Relaxed surfaces of SBi2Se2 (P-3c1)

Miller indices refer to the conventional cell with roughly a = 10.9 Å, c = 20.1 Å. A slab's termination, or an adsorbate's site, needn't be the most stable one. Unless it was free, the lattice is the bulk crystal's, which may come from another functional.

A (0001) slab (28 Bi, 14 S and 28 Se atoms), relaxed in r2SCAN+rVV10:
70
Lattice="10.8049 0 0 -5.4025 9.3574 0 0 0 31.4392" pbc="T T F"
Se 0.77 2.228 7.248
Se -3.858 7.577 7.248
Se 3.088 8.91 7.248
Se 4.636 0.892 7.25
Se 7.714 3.569 7.25
Se 3.857 4.897 7.25
Se 0 6.238 7.252
Bi 2.318 0.442 8.827
Bi 9.263 1.786 8.827
Bi 5.402 3.119 8.827
Bi 1.54 4.454 8.832
Bi -2.315 5.797 8.832
Bi 4.627 7.128 8.827
Bi 0.775 8.464 8.832
S 0 0 10.66
S 6.951 1.34 10.668
S 3.087 2.668 10.668
S -0.786 4.014 10.653
S 6.169 5.35 10.668
S 2.32 6.67 10.653
S -1.534 8.031 10.653
Bi 4.637 0.896 12.5
Bi 0.768 2.237 12.473
Bi 7.711 3.568 12.5
Bi 3.859 4.893 12.5
Bi 0 6.238 12.508
Bi -3.849 7.574 12.473
Bi 3.081 8.904 12.473
Se 2.308 0.471 14.049
Se 9.243 1.763 14.049
Se 4.657 7.123 14.049
Se 5.402 3.119 14.099
Se 1.53 4.458 14.088
Se -2.307 5.803 14.088
Se 0.776 8.454 14.088
Se 0 6.238 17.34
Se 6.179 0.904 17.351
Se -0.746 2.234 17.39
Se 3.096 3.554 17.351
Se 6.933 4.899 17.351
Se 3.841 7.594 17.39
Se -3.095 8.886 17.39
Bi 5.402 3.119 18.931
Bi -1.543 4.464 18.94
Bi 2.308 5.789 18.94
Bi -0.765 8.462 18.94
Bi 8.484 0.454 18.967
Bi 1.554 1.783 18.967
Bi 6.17 7.12 18.967
S 0 0 20.779
S 3.869 1.326 20.786
S 7.722 2.687 20.786
S 0.767 4.007 20.772
S 4.617 5.344 20.786
S -2.316 6.69 20.772
S 1.549 8.018 20.772
Bi 6.178 0.894 22.607
Bi -0.776 2.229 22.612
Bi 3.087 3.56 22.607
Bi 6.942 4.903 22.607
Bi 0 6.238 22.612
Bi 3.86 7.571 22.612
Bi -3.084 8.915 22.612
Se 8.491 0.447 24.192
Se 1.544 1.781 24.192
Se 5.402 3.119 24.187
Se -1.545 4.461 24.189
Se 2.312 5.789 24.189
Se 6.173 7.13 24.192
Se -0.767 8.465 24.189
